Relaxed structures: P4/mmm CoPt(001) on F-43m AlSb(100)

5 cells of CoPt(001) on 2 of AlSb(100), with [2-10] along [001]; the film is strained by +3.2% and +3.2% in the plane and −3.5% along its normal. The learned potential PET-MAD placed the film on the substrate, for up to three pairs of terminations. DFT then relaxed up to 6 Å on each side of the interface, with the rest of the substrate held and the rest of the film rigid, and the same atoms of each slab alone.

The interface (16 Al, 20 Co, 20 Pt and 16 Sb atoms), relaxed in r2SCAN+rVV10:
72
Lattice="4.3594 4.3594 0 -4.3594 4.3594 0 0 0 50.4" pbc="T T F"
Sb -1.899 4.371 7.479
Sb 1.915 4.372 7.473
Al 0.007 0.039 8.211
Al -2.176 2.189 9.059
Al -2.163 6.553 9.059
Sb 0.01 2.143 10.65
Sb 0.01 6.577 10.656
Al 0 0 12.189
Al 0 4.359 12.189
Sb -2.18 4.359 13.73
Sb 2.18 4.359 13.73
Al -2.18 2.18 15.271
Al 2.18 2.18 15.271
Sb 0 2.18 16.813
Sb 0 6.539 16.813
Al 0 0 18.354
Al 0 4.359 18.354
Sb -2.18 4.359 19.895
Sb 2.18 4.359 19.895
Al -2.18 2.18 21.436
Al 2.18 2.18 21.436
Sb 0 2.18 22.978
Sb 0 6.539 22.978
Al 0 0 24.519
Al 0 4.359 24.519
Sb 2.149 4.019 26.039
Sb -2.154 4.715 26.042
Al 2.155 6.548 26.688
Al 2.15 2.203 28.293
Sb -0.632 1.697 28.772
Sb 0.575 7.024 28.773
Al -0.043 4.366 29.395
Co 1.027 2.55 30.485
Co -1.943 3.432 30.499
Co 1.876 5.269 30.492
Co -1.102 6.185 30.485
Co 4.316 4.359 30.577
Pt -0.041 4.36 32.101
Pt -0.882 1.762 32.311
Pt 2.57 3.505 32.338
Pt -2.653 5.213 32.319
Pt 0.803 6.95 32.298
Co 0.801 2.665 34.068
Co -1.776 3.486 34.064
Co 4.338 4.359 34.091
Co 1.666 5.222 34.068
Co -0.887 6.055 34.066
Pt -0.913 1.745 35.859
Pt 2.575 3.489 35.859
Pt -0.041 4.361 35.859
Pt -2.657 5.233 35.859
Pt 0.831 6.976 35.859
Co 0.831 2.617 37.649
Co -1.785 3.489 37.649
Co 4.318 4.361 37.649
Co 1.703 5.233 37.649
Co -0.913 6.104 37.649
Pt -0.913 1.745 39.44
Pt 2.575 3.489 39.44
Pt -0.041 4.361 39.44
Pt -2.657 5.233 39.44
Pt 0.831 6.976 39.44
Co 0.831 2.617 41.23
Co -1.785 3.489 41.23
Co 4.318 4.361 41.23
Co 1.703 5.233 41.23
Co -0.913 6.104 41.23
Pt -0.913 1.745 43.021
Pt 2.575 3.489 43.021
Pt -0.041 4.361 43.021
Pt -2.657 5.233 43.021
Pt 0.831 6.976 43.021

The strained slab of P4/mmm CoPt(001) alone (20 Co and 20 Pt atoms), relaxed in r2SCAN+rVV10:
40
Lattice="4.3594 4.3594 0 -4.3594 4.3594 0 0 0 25.6" pbc="T T F"
Co 0.828 2.614 6.598
Co -1.791 3.486 6.589
Co 4.308 4.359 6.598
Co 1.696 5.226 6.598
Co -0.919 6.106 6.598
Pt -0.92 1.744 8.339
Pt 2.568 3.486 8.345
Pt -0.049 4.357 8.339
Pt -2.662 5.229 8.339
Pt 0.826 6.975 8.339
Co 0.823 2.606 10.113
Co -1.791 3.486 10.114
Co 4.313 4.367 10.113
Co 1.688 5.231 10.113
Co -0.911 6.101 10.113
Pt -0.919 1.742 11.905
Pt 2.568 3.486 11.905
Pt -0.047 4.358 11.905
Pt -2.663 5.23 11.905
Pt 0.825 6.974 11.905
Co 0.825 2.614 13.695
Co -1.791 3.486 13.695
Co 4.312 4.358 13.695
Co 1.696 5.23 13.695
Co -0.919 6.102 13.695
Pt -0.919 1.742 15.486
Pt 2.568 3.486 15.486
Pt -0.047 4.358 15.486
Pt -2.663 5.23 15.486
Pt 0.825 6.974 15.486
Co 0.825 2.614 17.276
Co -1.791 3.486 17.276
Co 4.312 4.358 17.276
Co 1.696 5.23 17.276
Co -0.919 6.102 17.276
Pt -0.919 1.742 19.067
Pt 2.568 3.486 19.067
Pt -0.047 4.358 19.067
Pt -2.663 5.23 19.067
Pt 0.825 6.974 19.067

The interface (16 Al, 20 Co, 20 Pt and 16 Sb atoms), relaxed in r2SCAN+rVV10:
72
Lattice="4.3594 4.3594 0 -4.3594 4.3594 0 0 0 50.4" pbc="T T F"
Sb 2.084 4.363 6.542
Al 2.192 2.814 8.557
Al 2.196 5.917 8.551
Sb 0.017 6.556 9.946
Sb 0.013 2.181 9.952
Al -4.339 4.366 11.509
Al -0.022 4.369 11.497
Sb -2.18 4.359 13.037
Sb 2.18 4.359 13.037
Al -2.18 2.18 14.578
Al 2.18 2.18 14.578
Sb 0 2.18 16.119
Sb 0 6.539 16.119
Al 0 0 17.661
Al 0 4.359 17.661
Sb -2.18 4.359 19.202
Sb 2.18 4.359 19.202
Al -2.18 2.18 20.743
Al 2.18 2.18 20.743
Sb 0 2.18 22.285
Sb 0 6.539 22.285
Al 0 0 23.826
Al 0 4.359 23.826
Sb -2.18 4.359 25.367
Sb 2.18 4.359 25.367
Al -1.925 6.521 26.891
Al 1.925 6.557 26.893
Sb 0 2.167 27.768
Sb -0.001 6.53 28.884
Sb -2.174 4.341 29.718
Al -0.588 0.85 29.965
Al 0.59 3.47 29.977
Co -0.313 5.284 31.342
Co 0.331 7.776 31.352
Co 1.3 1.695 31.463
Co -1.31 2.603 31.474
Co 2.184 4.351 31.505
Pt 0.422 3.49 33.144
Pt -0.414 0.83 33.164
Pt -2.175 4.341 33.168
Pt 1.296 6.11 33.189
Pt -1.303 6.931 33.175
Co 1.275 1.716 34.977
Co -1.273 2.599 34.967
Co 2.16 4.333 34.962
Co -0.429 5.21 34.98
Co 0.435 7.842 34.979
Pt -0.442 0.847 36.763
Pt 0.43 3.463 36.763
Pt -2.186 4.335 36.763
Pt 1.302 6.078 36.763
Pt -1.314 6.95 36.763
Co 1.302 1.719 38.553
Co -1.314 2.591 38.553
Co 2.174 4.335 38.553
Co -0.442 5.206 38.553
Co 0.43 7.822 38.553
Pt -0.442 0.847 40.344
Pt 0.43 3.463 40.344
Pt -2.186 4.335 40.344
Pt 1.302 6.078 40.344
Pt -1.314 6.95 40.344
Co 1.302 1.719 42.134
Co -1.314 2.591 42.134
Co 2.174 4.335 42.134
Co -0.442 5.206 42.134
Co 0.43 7.822 42.134
Pt -0.442 0.847 43.924
Pt 0.43 3.463 43.924
Pt -2.186 4.335 43.924
Pt 1.302 6.078 43.924
Pt -1.314 6.95 43.924

The interface (16 Al, 20 Co, 20 Pt and 16 Sb atoms), relaxed in r2SCAN+rVV10:
72
Lattice="4.3594 4.3594 0 -4.3594 4.3594 0 0 0 51.2" pbc="T T F"
Sb 2.084 4.363 6.677
Al 2.192 2.814 8.691
Al 2.196 5.917 8.685
Sb 0.013 2.181 10.087
Sb 0.017 6.556 10.08
Al -4.339 4.366 11.643
Al -0.022 4.369 11.632
Sb -2.18 4.359 13.171
Sb 2.18 4.359 13.171
Al -2.18 2.18 14.713
Al 2.18 2.18 14.713
Sb 0 2.18 16.254
Sb 0 6.539 16.254
Al 0 0 17.795
Al 0 4.359 17.795
Sb -2.18 4.359 19.337
Sb 2.18 4.359 19.337
Al -2.18 2.18 20.878
Al 2.18 2.18 20.878
Sb 0 2.18 22.419
Sb 0 6.539 22.419
Al 0 0 23.96
Al 0 4.359 23.96
Sb -2.18 4.359 25.502
Sb 2.18 4.359 25.502
Al -2 6.528 27.019
Al 1.983 6.556 27.053
Sb 0.008 2.158 28.235
Sb -0.041 6.608 28.874
Sb -2.049 4.329 30.086
Al -0.532 0.623 30.357
Al 0.698 3.474 30.438
Pt 1.408 1.654 31.997
Pt -1.232 2.512 31.97
Pt -0.331 5.17 32.008
Pt 0.529 7.731 31.994
Pt 2.278 4.274 32.076
Co -0.304 0.763 33.786
Co 0.485 3.403 33.781
Co -2.098 4.262 33.788
Co 1.382 6.026 33.807
Co -1.202 6.89 33.806
Pt 1.392 1.658 35.567
Pt -1.216 2.524 35.559
Pt 2.263 4.269 35.574
Pt -0.353 5.136 35.59
Pt 0.53 7.764 35.603
Co -0.348 0.783 37.365
Co 0.524 3.399 37.365
Co -2.092 4.271 37.365
Co 1.396 6.014 37.365
Co -1.22 6.886 37.365
Pt 1.396 1.655 39.155
Pt -1.22 2.527 39.155
Pt 2.268 4.271 39.155
Pt -0.348 5.143 39.155
Pt 0.524 7.758 39.155
Co -0.348 0.783 40.946
Co 0.524 3.399 40.946
Co -2.092 4.271 40.946
Co 1.396 6.014 40.946
Co -1.22 6.886 40.946
Pt 1.396 1.655 42.736
Pt -1.22 2.527 42.736
Pt 2.268 4.271 42.736
Pt -0.348 5.143 42.736
Pt 0.524 7.758 42.736
Co -0.348 0.783 44.527
Co 0.524 3.399 44.527
Co -2.092 4.271 44.527
Co 1.396 6.014 44.527
Co -1.22 6.886 44.527

The strained slab of P4/mmm CoPt(001) alone (20 Co and 20 Pt atoms), relaxed in r2SCAN+rVV10:
40
Lattice="4.3594 4.3594 0 -4.3594 4.3594 0 0 0 25.6" pbc="T T F"
Pt 1.395 1.656 6.602
Pt -1.221 2.528 6.602
Pt 2.267 4.271 6.602
Pt -0.349 5.143 6.602
Pt 0.523 7.759 6.602
Co -0.349 0.784 8.277
Co 0.523 3.4 8.277
Co -2.093 4.271 8.277
Co 1.395 6.015 8.277
Co -1.221 6.887 8.277
Pt 1.395 1.656 10.15
Pt -1.221 2.527 10.15
Pt 2.267 4.271 10.15
Pt -0.349 5.143 10.15
Pt 0.523 7.759 10.15
Co -0.349 0.784 11.905
Co 0.523 3.399 11.905
Co -2.093 4.271 11.905
Co 1.395 6.015 11.905
Co -1.221 6.887 11.905
Pt 1.395 1.656 13.695
Pt -1.221 2.527 13.695
Pt 2.267 4.271 13.695
Pt -0.349 5.143 13.695
Pt 0.523 7.759 13.695
Co -0.349 0.784 15.486
Co 0.523 3.399 15.486
Co -2.093 4.271 15.486
Co 1.395 6.015 15.486
Co -1.221 6.887 15.486
Pt 1.395 1.656 17.276
Pt -1.221 2.527 17.276
Pt 2.267 4.271 17.276
Pt -0.349 5.143 17.276
Pt 0.523 7.759 17.276
Co -0.349 0.784 19.067
Co 0.523 3.399 19.067
Co -2.093 4.271 19.067
Co 1.395 6.015 19.067
Co -1.221 6.887 19.067
